Relaxed surfaces of Hf7SiO16 (P1)

Miller indices refer to the conventional cell with roughly a = 7.3 Å, b = 7.3 Å, c = 10.1 Å, alpha = 84.4°, beta = 84.3°, gamma = 86.5°. A slab's termination, or an adsorbate's site, needn't be the most stable one. Unless it was free, the lattice is the bulk crystal's, which may come from another functional.

A (01-1) slab (28 Hf, 64 O and 4 Si atoms), relaxed in r2SCAN with the first 40 atoms held:
96
Lattice="7.3085 0 0 -1.459 12.9914 0 0 0 25.7437" pbc="T T F"
O 0.218 1.954 10.811
O 3.014 8.126 10.872
O 1.532 5.857 10.989
O 3.912 12.157 11.034
Hf 7.302 0.009 11.308
Hf 1.233 3.811 11.328
Hf 3.989 10.011 11.382
Hf 4.558 3.39 11.506
O 6.442 4.376 11.643
Hf 6.184 6.415 11.587
Si 2.996 6.586 11.643
Hf 0.111 9.969 11.556
Si 2.14 12.85 11.71
O 1.919 10.993 11.837
O 4.404 1.406 11.937
O -0.06 8.029 12.171
O 1.963 0.269 12.264
O 3.039 4.445 12.477
O 5.751 10.871 12.471
O 4.498 6.909 12.574
O 6.757 0.58 13.17
O 2.261 7.001 13.219
O 1.008 3.137 13.304
O 3.663 9.469 13.389
O 2.656 12.578 13.428
O -0.426 5.987 13.574
O 5.078 3.277 13.673
O 0.587 9.805 13.803
Hf 1.242 1.079 14.133
Hf 0.594 7.683 14.146
Hf 5.067 1.263 14.16
Hf 2.351 10.78 14.206
O 3.061 1.911 14.306
Hf 6.819 4.153 14.331
Hf 2.894 3.914 14.468
Hf 3.933 7.562 14.508
Hf 5.89 10.565 14.526
O 5.803 8.492 14.753
O -0.3 12.242 14.914
O 3.923 5.593 15.034
O 6.2 5.43 7.374
O 3.582 4.163 7.729
O 0.63 7.929 7.743
O 1.87 11.902 7.686
O -0.9 10.725 7.842
O 5.013 1.271 7.976
O 1.572 1.43 8.129
O 4.531 7.942 8.159
Hf 0.494 5.852 8.405
Hf 3.425 2.449 8.541
Hf 4.518 5.839 8.474
O 2.518 6.455 8.465
Hf 0.138 12.303 8.528
Hf -0.964 8.912 8.593
Hf 2.44 8.461 8.835
Hf 6.895 2.154 8.872
Hf 3.38 12.312 8.887
O 6.867 0.097 9.168
O 0.606 3.954 9.182
O 3.418 10.262 9.326
O 5.23 3.123 9.623
O 6.437 6.669 9.609
O 0.8 9.276 9.791
O 3.311 0.063 10.017
O 2.82 2.97 10.423
O -0.283 11.644 10.393
O 5.622 9.243 10.528
O 4.196 5.701 10.586
O 6.981 1.976 15.328
O 4.141 11.163 15.391
O 1.243 4.543 15.473
O 2.241 8.279 15.575
O 0.094 6.892 15.968
O 1.743 11.145 16.078
O 4.733 0.985 16.171
O 6.053 4.463 16.204
O 3.499 3.486 16.565
O 4.477 7.436 16.578
O -0.878 10.259 16.69
O 2.24 1.122 16.977
Hf 4.436 5.467 17.016
Hf 6.357 8.193 16.991
Si 3.667 1.915 17.088
Hf 0.181 12.084 17.125
Hf 0.432 5.177 17.279
Si 2.261 8.054 17.276
Hf 3.278 11.238 17.331
Hf 6.57 1.8 17.356
O 2.413 6.367 17.59
O 5.607 12.881 17.697
O 3.239 9.32 17.788
O 0.822 8.392 17.945
O 0.322 3.35 18.042
O 6.087 6.184 18.087
O 4.762 2.087 18.3
O 1.756 11.923 18.37

A (110) slab (28 Hf, 64 O and 4 Si atoms), relaxed in r2SCAN with the first 39 atoms held:
96
Lattice="10.031 0 0 0.0026 10.1152 0 0 0 25.1265" pbc="T T F"
O 9.179 9.848 10.508
O 9.517 4.876 10.572
O 4.128 0.149 10.715
O 4.372 4.886 10.689
Hf 0.66 3.2 11.119
Hf 5.528 3.214 11.077
Hf 0.481 8.374 11.12
Hf 5.3 8.48 11.058
Hf 8.042 6 11.362
Hf 3.044 6.122 11.534
Hf 7.97 0.91 11.569
Si 2.892 0.956 11.702
O 1.753 9.749 11.917
O 6.895 4.448 11.959
O 1.881 4.523 12.073
O 6.649 9.538 12.067
O 3.979 2.39 12.226
O 8.848 7.67 12.248
O 3.772 7.876 12.211
O 9.123 2.479 12.321
O 1.626 2.077 12.806
O 6.551 2.135 12.837
O 1.404 7.303 12.846
O 6.155 7.051 13.11
O 3.638 0.266 13.205
O 8.889 5.305 13.21
O 8.764 0.118 13.323
O 4.024 5.395 13.374
Hf 7.728 3.689 13.742
Hf 2.77 3.654 13.774
Hf 7.503 8.515 13.767
Hf 2.626 8.685 13.791
Hf 5.123 1.279 14.041
Hf 0.073 1.417 14.098
Hf 0.183 6.382 14.222
Si 5.189 6.227 14.33
O 6.387 4.932 14.615
O 6.3 9.874 14.642
O 1.233 9.966 14.642
O 6.448 1.692 7.644
O 1.577 1.811 7.68
O 6.536 6.929 7.694
O 3.84 4.841 7.837
O 8.927 9.607 7.802
O 3.709 9.362 7.91
O 1.021 6.414 7.966
O 8.986 4.509 8.059
Hf 2.734 3.222 8.475
Hf 2.448 7.766 8.533
Hf 7.7 2.929 8.569
Hf 7.733 8.161 8.619
Hf 0.267 0.618 8.683
Hf 4.987 0.596 8.661
Hf 5.295 5.778 8.807
Si 0.02 5.431 8.916
O 4.336 2.43 9.319
O 1.31 9.156 9.295
O 1.335 4.275 9.354
O 6.506 4.278 9.353
O 6.281 9.357 9.359
O 9.337 2.173 9.598
O 9.114 6.961 9.563
O 4.076 7.244 9.655
O 6.796 1.883 10.228
O 1.676 6.951 10.341
O 6.59 7.012 10.348
O 2 1.792 10.413
O 1.534 4.964 14.744
O 9.4 3.163 14.794
O 4.148 7.591 14.809
O 4.267 2.846 14.968
O 9.064 7.881 15.015
O 1.735 2.557 15.557
O 6.989 2.515 15.669
O 1.649 7.709 15.661
O 4.206 0.367 15.845
O 6.66 7.659 15.775
O 9.148 0.659 15.932
O 4.527 5.513 15.899
O 9.38 5.535 16
Hf 0.465 3.961 16.472
Hf 5.61 9.217 16.534
Hf 0.477 9.305 16.501
Hf 5.762 4.041 16.555
Hf 3.09 6.668 16.64
Si 8.017 1.609 16.697
Hf 3.131 1.731 16.738
Hf 8.15 6.813 16.811
O 6.943 0.497 17.313
O 1.784 0.377 17.418
O 8.992 2.729 17.408
O 1.873 5.151 17.359
O 6.951 5.308 17.483
O 4.262 8.034 17.504
O 4.453 2.926 17.61
O 9.325 8.14 17.669
